Relaxed crystal structures

CuIn5Po8 (P-42m), relaxed in r2SCAN+rVV10:
{"group": "P-42m", "cell": {"a": 6.369, "c": 12.689}, "sites": [["Cu", "1a", 0, 0, 0], ["In", "1b", 0.5, 0.5, 0.5], ["In", "4m", 0, 0.5, 0.2383], ["Po", "4n", 0.2186, 0.2186, 0.3866], ["Po", "4n", 0.263, 0.263, 0.9019]]}

AgIn5Po8 (P-42m), relaxed in r2SCAN+rVV10:
{"group": "P-42m", "cell": {"a": 6.394, "c": 12.844}, "sites": [["Ag", "1a", 0, 0, 0], ["In", "1b", 0.5, 0.5, 0.5], ["In", "4m", 0, 0.5, 0.2432], ["Po", "4n", 0.2178, 0.2178, 0.3894], ["Po", "4n", 0.2775, 0.2775, 0.8927]]}

AgIn5Po8 (P-4), relaxed in r2SCAN+rVV10:
{"group": "P-4", "cell": {"a": 6.42, "c": 12.704}, "sites": [["Ag", "1a", 0, 0, 0], ["In", "1b", 0, 0, 0.5], ["In", "1c", 0.5, 0.5, 0], ["In", "1d", 0.5, 0.5, 0.5], ["In", "2g", 0, 0.5, 0.2369], ["Po", "4h", 0.2807, 0.2139, 0.1374], ["Po", "4h", 0.2188, 0.2801, 0.6423]]}

AgIn5Po8 (C2), no spin, relaxed in r2SCAN+rVV10:
{"group": "C2", "cell": {"a": 9.055, "b": 12.789, "c": 9.065, "beta": 89.71}, "sites": [["Ag", "2a", 0, 0, 0], ["In", "2b", 0, 0.4915, 0.5], ["In", "2a", 0, 0.4827, 0], ["In", "2b", 0, 0.0064, 0.5], ["In", "4c", 0.7626, 0.2444, 0.2477], ["Po", "4c", 0.0395, 0.1358, 0.2454], ["Po", "4c", 0.2402, 0.8562, 0.9726], ["Po", "4c", 0.5245, 0.1322, 0.7523], ["Po", "4c", 0.7565, 0.856, 0.4668]]}

AuAl5Po8 (P-42m), relaxed in r2SCAN+rVV10:
{"group": "P-42m", "cell": {"a": 6.123, "c": 12.543}, "sites": [["Au", "1a", 0, 0, 0], ["Al", "1b", 0.5, 0.5, 0.5], ["Al", "4m", 0, 0.5, 0.2483], ["Po", "4n", 0.227, 0.227, 0.3876], ["Po", "4n", 0.2753, 0.2753, 0.8806]]}
